Orthorhombic CaPbAg4Ge2S8 from first principles

This crystal was derived from SrAg2GeS4 (I222; itself a constructed crystal) by replacing 50% of the Sr by Ca in an ordered pattern, then replacing Sr by Pb.

Method
We optimised the atoms and lattice with plane-wave HSE06 in VASP, keeping the symmetry. For comparison we relaxed it with r2SCAN (VASP).

Computing times, on virtual CPUs of a shared Intel Xeon server
Method | k-points | One run
HSE06 (VASP) | 3×3×2 | 9.5 min on 16 CPUs
r2SCAN (VASP) | 4×4×3 | 3.6 min on 6 CPUs
revTPSS (VASP) | 4×4×3 | 9.2 min on 2 CPUs
MN15 (VASP) | 2×2×2 | 5.1 min on 16 CPUs
One run is the wall time to compute the 16-atom cell from scratch, at fixed geometry with those k-points, plus any analysis of its bands, orbitals and charges, which differs between methods. Semilocal runs correct the energies, forces and stresses of HSE06 (VASP) for a coarse k-mesh, and a single run's time leaves them out.

A machine-learned potential finds that this structure, once disturbed, distorts and gains at least 23 meV per atom. Spin-orbit coupling is left out of the properties listed below, though the crystal holds Pb. The formation energy's elemental references include the S8 molecule. The HSE06 k-mesh is coarse, which can put its gap about 0.05 eV off.

Structure
The crystal is orthorhombic (P222). Its primitive cell in extended XYZ format, in Å:
16
Lattice="-6.8218 0 0 0 -7.1961 0 0 0 7.3264" pbc="T T T"
S -5.533 -4.884 6.065
S -2.149 -1.254 2.343
S -4.673 -5.942 2.343
S -1.289 -2.312 6.065
S -5.533 -2.312 1.262
S -2.149 -5.942 4.983
S -4.673 -1.254 4.983
S -1.289 -4.884 1.262
Ge 0 -3.598 0
Ge -3.411 0 3.663
Ca -3.411 0 0
Pb 0 -3.598 3.663
Ag 0 0 2.118
Ag -3.411 -3.598 5.787
Ag 0 0 5.208
Ag -3.411 -3.598 1.54

Properties
Property | HSE06 | r2SCAN
Band gap (eV) | 1.54 | 0.85
Formation energy (eV/atom) | −0.566 | −0.612
Volume per atom (Å³) | 22.48 | 22.17
Harmonic-mean electron mass (m_e) | n/a | 0.353

In HSE06 the gap is direct; the valence edge is mainly S p and Ag d; the conduction edge is mainly Ag s and S s. MN15 typically makes a semiconductor's gap 1.1 eV too wide. The hybrid MN15 in the program VASP disagrees on the band gap, giving 3.21 eV. VdW-DF2 in the program VASP disagrees on the volume per atom, giving 25.47 Å³.

Stability
At 0 K, the machine-learned potential PET-OMAD-S finds a vibration that is very soft or unstable.